Relaxed structures: P63/mmc Ti2AlC(0001) on Pmn21 WTe2(001)

8 cells of Ti2AlC(0001) on 3 of WTe2(001), with [11-20] along [010]; the film is strained by +2.9% and −0.8% in the plane and −0.5% along its normal. The learned potential PET-MAD placed the film on the substrate, for up to three pairs of terminations. DFT then relaxed up to 6 Å on each side of the interface, with the rest of the substrate held and the rest of the film rigid, and the same atoms of each slab alone.

The interface (16 Al, 16 C, 24 Te, 32 Ti and 12 W atoms), relaxed in r2SCAN+rVV10:
100
Lattice="0 6.2794 0 -10.4899 0 0 0 0 38.4" pbc="T T F"
Te -8.733 1.877 6.801
Te -5.237 1.877 6.801
Te -1.74 1.877 6.801
Te -10.486 4.989 7.408
Te -6.99 4.989 7.408
Te -3.493 4.989 7.408
W -10.483 2.506 8.776
W -6.987 2.506 8.776
W -3.49 2.506 8.776
W -8.743 0.273 8.988
W -5.247 0.273 8.988
W -1.75 0.273 8.988
Te -8.746 4.063 10.343
Te -5.249 4.063 10.343
Te -1.752 4.063 10.343
Te -6.993 0.895 10.964
Te -3.497 0.895 10.964
Te 0 0.895 10.964
Te -6.987 3.388 14.01
Te -3.503 3.417 14.028
Te -0.014 3.384 14.008
Te -5.208 0.311 14.571
Te -1.793 0.317 14.568
Te -8.745 0.207 14.679
W -8.746 2.733 15.938
W -5.243 2.767 16.001
W -1.76 2.773 15.998
W -6.804 5.044 16.113
W -0.2 5.046 16.109
W -3.494 5.024 16.18
Te -3.498 1.201 17.547
Te -6.962 1.238 17.733
Te -0.036 1.244 17.755
Te -8.748 4.472 17.86
Te -5.251 4.364 18.205
Te -1.737 4.366 18.203
Ti -8.738 1.29 20.333
Ti -3.506 1.277 20.37
Ti -6.125 2.8 20.377
Ti -0.881 2.82 20.385
Ti -3.489 4.42 20.407
Ti -6.151 5.99 20.374
Ti -0.867 5.973 20.379
Ti -8.747 4.412 20.493
C -7.004 1.266 21.486
C -1.754 1.264 21.459
C -9.615 2.821 21.477
C -4.365 2.837 21.477
C -6.974 4.402 21.491
C -1.736 4.403 21.517
C -9.612 6.002 21.479
C -4.381 5.987 21.462
Ti -10.482 1.265 22.632
Ti -5.243 1.265 22.628
Ti -7.857 2.823 22.645
Ti -2.616 2.834 22.64
Ti -5.239 4.408 22.635
Ti -7.858 5.995 22.645
Ti -2.62 5.977 22.633
Ti -0.004 4.41 22.651
Al -8.713 1.265 24.896
Al -3.468 1.265 24.896
Al -6.091 2.835 24.896
Al -0.846 2.835 24.896
Al -8.713 4.405 24.896
Al -3.468 4.405 24.896
Al -6.091 5.975 24.896
Al -0.846 5.975 24.896
Ti -10.471 1.263 27.137
Ti -5.226 1.263 27.137
Ti -7.849 2.833 27.137
Ti -2.604 2.833 27.137
Ti -10.471 4.402 27.137
Ti -5.226 4.402 27.137
Ti -7.849 5.972 27.137
Ti -2.604 5.972 27.137
C -6.978 1.263 28.276
C -1.733 1.263 28.276
C -9.6 2.833 28.276
C -4.356 2.833 28.276
C -6.978 4.403 28.276
C -1.733 4.403 28.276
C -9.6 5.972 28.276
C -4.356 5.972 28.276
Ti -8.73 1.263 29.428
Ti -3.485 1.263 29.428
Ti -6.107 2.833 29.428
Ti -0.863 2.833 29.428
Ti -8.73 4.402 29.428
Ti -3.485 4.402 29.428
Ti -6.107 5.972 29.428
Ti -0.863 5.972 29.428
Al -5.245 1.264 31.651
Al 0 1.264 31.651
Al -7.867 2.834 31.651
Al -2.622 2.834 31.651
Al -5.245 4.403 31.651
Al 0 4.403 31.651
Al -7.867 5.973 31.651
Al -2.622 5.973 31.651

The strained slab of P63/mmc Ti2AlC(0001) alone (16 Al, 16 C and 32 Ti atoms), relaxed in r2SCAN+rVV10:
64
Lattice="0 6.2794 0 -10.4899 0 0 0 0 25.6" pbc="T T F"
Ti -8.753 1.221 7.155
Ti -3.508 1.221 7.155
Ti -6.131 2.79 7.155
Ti -0.886 2.791 7.155
Ti -8.753 4.36 7.155
Ti -3.508 4.36 7.155
Ti -6.131 5.93 7.155
Ti -0.886 5.93 7.155
C -6.999 1.221 8.255
C -1.754 1.221 8.255
C -9.621 2.791 8.255
C -4.376 2.791 8.255
C -6.998 4.361 8.255
C -1.754 4.36 8.255
C -9.621 5.93 8.255
C -4.376 5.93 8.255
Ti -5.247 1.221 9.426
Ti -0.002 1.221 9.426
Ti -7.869 2.791 9.426
Ti -2.624 2.791 9.426
Ti -5.247 4.36 9.426
Ti -0.002 4.361 9.426
Ti -7.869 5.93 9.426
Ti -2.624 5.93 9.426
Al -8.72 1.222 11.683
Al -3.475 1.222 11.683
Al -6.097 2.792 11.683
Al -0.852 2.792 11.683
Al -8.72 4.361 11.683
Al -3.475 4.361 11.683
Al -6.097 5.931 11.683
Al -0.852 5.931 11.683
Ti -10.478 1.219 13.924
Ti -5.233 1.219 13.924
Ti -7.855 2.789 13.924
Ti -2.61 2.789 13.924
Ti -10.478 4.359 13.924
Ti -5.233 4.359 13.924
Ti -7.855 5.929 13.924
Ti -2.61 5.929 13.924
C -6.984 1.219 15.062
C -1.74 1.219 15.062
C -9.607 2.789 15.062
C -4.362 2.789 15.062
C -6.984 4.359 15.062
C -1.74 4.359 15.062
C -9.607 5.929 15.062
C -4.362 5.929 15.062
Ti -8.736 1.219 16.215
Ti -3.491 1.219 16.215
Ti -6.114 2.789 16.215
Ti -0.869 2.789 16.215
Ti -8.736 4.359 16.215
Ti -3.491 4.359 16.215
Ti -6.114 5.929 16.215
Ti -0.869 5.929 16.215
Al -5.251 1.22 18.438
Al -0.006 1.22 18.438
Al -7.874 2.79 18.438
Al -2.629 2.79 18.438
Al -5.251 4.36 18.438
Al -0.006 4.36 18.438
Al -7.874 5.93 18.438
Al -2.629 5.93 18.438
